Relaxed structures from a DFT study of interstitial H at the prismatic stacking fault on (11-20) in AlN (P63mc)

They can include metastable forms and reference structures, such as a clean host or a free molecule. Learned potentials proposed many of the starting structures, and made any amorphous part.

A guest at one site (Al120HN120, charge +1), relaxed in r2SCAN:
241
Lattice="9.9579 0 0 0 10.7633 0 -2.4895 0 23.4933" pbc="T T T"
Al 0.017 0.9 0.72
N 3.096 0.901 0.725
Al 4.996 0.901 0.719
N 8.075 0.901 0.723
N 0.607 4.489 0.722
Al 2.506 4.489 0.718
N 5.585 4.489 0.721
Al 7.485 4.489 0.718
Al 0.016 6.282 0.719
N 3.096 6.283 0.722
Al 4.996 6.283 0.718
N 8.075 6.283 0.723
N 0.606 9.87 0.725
Al 2.506 9.871 0.722
N 5.585 9.871 0.724
Al 7.485 9.871 0.72
N 0.606 1.797 2.279
Al 2.506 1.799 2.273
N 5.584 1.799 2.277
Al 7.484 1.799 2.271
Al 0.016 3.591 2.27
N 3.096 3.592 2.276
Al 4.995 3.593 2.269
N 8.074 3.593 2.276
N 0.605 7.18 2.276
Al 2.504 7.182 2.268
N 5.584 7.181 2.275
Al 7.484 7.181 2.27
Al 0.015 8.973 2.273
N 3.094 8.975 2.284
Al 4.994 8.974 2.273
N 8.073 8.975 2.278
Al 0.014 0.9 3.825
N 3.095 0.902 3.836
Al 4.994 0.902 3.824
N 8.073 0.903 3.83
N 0.605 4.488 3.83
Al 2.504 4.491 3.819
N 5.583 4.491 3.828
Al 7.483 4.491 3.822
Al 0.013 6.281 3.821
N 3.093 6.287 3.827
Al 4.994 6.285 3.821
N 8.072 6.285 3.83
N 0.603 9.87 3.835
Al 2.503 9.874 3.83
N 5.581 9.872 3.833
Al 7.481 9.873 3.824
N 0.607 1.792 5.391
Al 2.506 1.8 5.377
N 5.581 1.798 5.386
Al 7.482 1.802 5.374
Al 0.013 3.586 5.373
N 3.094 3.593 5.382
Al 4.996 3.593 5.372
N 8.072 3.594 5.383
N 0.6 7.178 5.385
Al 2.499 7.192 5.363
N 5.58 7.186 5.381
Al 7.48 7.186 5.373
Al 0.009 8.972 5.378
N 3.085 8.988 5.407
Al 4.987 8.978 5.379
N 8.068 8.98 5.388
Al 0.01 0.89 6.928
Al 4.997 0.904 6.933
N 8.074 0.908 6.935
N 0.601 4.476 6.936
Al 2.496 4.509 6.905
N 5.584 4.49 6.929
Al 7.481 4.499 6.924
Al -0.001 6.265 6.918
N 3.1 6.29 6.912
Al 5 6.279 6.919
N 8.063 6.293 6.936
N 5.565 9.87 6.944
Al 7.468 9.883 6.926
N 3.092 0.922 6.967
N 0.594 9.86 6.952
Al 2.487 9.891 6.953
Al 2.498 7.16 8.435
N 0.614 1.78 8.504
N 5.616 1.817 8.475
Al 7.503 1.827 8.478
Al 2.488 1.906 8.452
Al 0.007 3.576 8.495
Al 5 3.595 8.481
N 8.081 3.608 8.489
N 3.101 3.657 8.482
N 0.609 7.16 8.478
N 5.572 7.179 8.489
Al 7.466 7.196 8.487
Al -0.025 8.928 8.469
N 3.079 8.975 8.527
Al 4.99 8.962 8.496
N 8.057 8.979 8.482
H 3.177 0.215 9.534
Al 0.016 0.868 10.013
Al 5.13 0.958 10.033
N 8.08 0.95 10.011
N 3.198 1.123 10.018
N 0.61 4.433 10.013
N 5.579 4.442 10.011
Al 2.495 4.525 10.013
Al 7.481 4.501 10.011
Al 0.005 6.279 10.012
Al 4.995 6.299 10.024
N 3.076 6.428 10.041
N 8.071 6.354 10.014
N 5.587 9.838 10.006
Al 7.485 9.864 10.014
N 0.564 9.715 10.055
Al 2.338 9.28 10.186
Al 2.492 0.84 11.796
N 0.61 0.934 11.803
Al 7.501 0.893 11.834
N 5.609 0.963 11.835
N 3.101 4.429 11.802
N 8.072 4.426 11.813
Al 0.008 4.491 11.819
Al 5 4.499 11.821
Al 7.482 6.282 11.824
N 0.603 6.351 11.818
N 5.585 6.354 11.82
N 3.096 9.763 11.79
N 8.05 9.802 11.827
Al 5.017 9.874 11.81
Al 2.494 6.26 11.855
Al -0.035 9.865 11.861
Al 0.02 1.815 13.337
N 3.093 1.758 13.306
Al 4.989 1.819 13.347
N 8.089 1.788 13.344
N 0.613 3.594 13.331
Al 2.504 3.554 13.326
N 5.584 3.598 13.339
Al 7.48 3.568 13.34
N 8.071 7.17 13.347
N 5.573 8.984 13.342
Al 0.003 7.194 13.352
N 3.095 7.166 13.354
Al 4.988 7.198 13.351
Al 2.497 8.938 13.373
Al 7.464 8.945 13.357
N 0.607 8.977 13.352
N 0.603 0.905 14.887
Al 2.5 0.888 14.896
N 5.58 0.909 14.892
Al 7.481 0.891 14.904
Al 0.012 4.49 14.898
N 3.09 4.466 14.88
Al 4.99 4.494 14.901
N 8.071 4.476 14.889
N 0.601 6.283 14.894
Al 2.498 6.26 14.911
N 5.579 6.287 14.895
Al 7.478 6.267 14.906
Al 0.007 9.878 14.914
N 3.092 9.861 14.893
Al 4.991 9.881 14.907
N 8.067 9.86 14.895
N 3.094 1.791 16.437
N 8.073 1.792 16.445
N 0.604 3.59 16.442
Al 2.504 3.584 16.449
N 5.583 3.592 16.444
N 3.092 7.172 16.446
N 8.071 7.174 16.446
N 0.604 8.972 16.448
N 5.581 8.973 16.446
Al 0.015 1.798 16.451
Al 4.994 1.799 16.454
Al 7.484 3.586 16.452
Al 0.013 7.177 16.455
Al 4.993 7.178 16.455
Al 2.503 8.966 16.458
Al 7.481 8.967 16.457
N 0.606 0.899 17.998
Al 2.505 0.897 18.002
N 5.584 0.9 18
Al 7.484 0.898 18.006
N -1.884 4.485 17.999
Al 0.016 4.486 18.003
N 3.094 4.484 17.996
Al 4.995 4.487 18.004
N 0.605 6.28 18.001
Al 2.504 6.277 18.007
N 5.584 6.281 18.002
Al 7.484 6.278 18.007
N -1.884 9.867 18.002
Al 0.015 9.869 18.008
N 3.095 9.867 18
Al 4.995 9.87 18.007
N -1.883 1.796 19.554
Al 0.017 1.796 19.557
N 3.096 1.795 19.551
Al 4.996 1.797 19.557
N 0.606 3.59 19.553
Al 2.506 3.589 19.555
N 5.585 3.59 19.553
Al 7.485 3.589 19.557
N -1.883 7.178 19.554
Al 0.016 7.178 19.558
N 3.096 7.177 19.554
Al 4.996 7.178 19.558
N 0.606 8.971 19.556
Al 2.506 8.971 19.559
N 5.585 8.972 19.555
Al 7.485 8.971 19.559
N 0.607 0.9 21.108
Al 2.507 0.899 21.108
N 5.586 0.9 21.108
Al 7.486 0.899 21.11
N -1.883 4.487 21.107
Al 0.017 4.487 21.108
N 3.096 4.487 21.106
Al 4.996 4.488 21.108
N 0.607 6.281 21.108
Al 2.507 6.281 21.109
N 5.586 6.281 21.109
Al 7.486 6.281 21.109
N -1.883 9.869 21.11
Al 0.017 9.869 21.111
N 3.096 9.869 21.109
Al 4.996 9.87 21.11
N -1.882 1.797 22.663
Al 0.017 1.797 22.661
N 3.096 1.797 22.661
Al 4.996 1.798 22.661
N 0.607 3.591 22.661
Al 2.507 3.591 22.659
N 5.586 3.591 22.662
Al 7.486 3.591 22.66
N -1.883 7.179 22.662
Al 0.017 7.179 22.66
N 3.096 7.179 22.661
Al 4.996 7.179 22.661
N 0.607 8.973 22.665
Al 2.507 8.973 22.662
N 5.586 8.973 22.663
Al 7.486 8.973 22.662
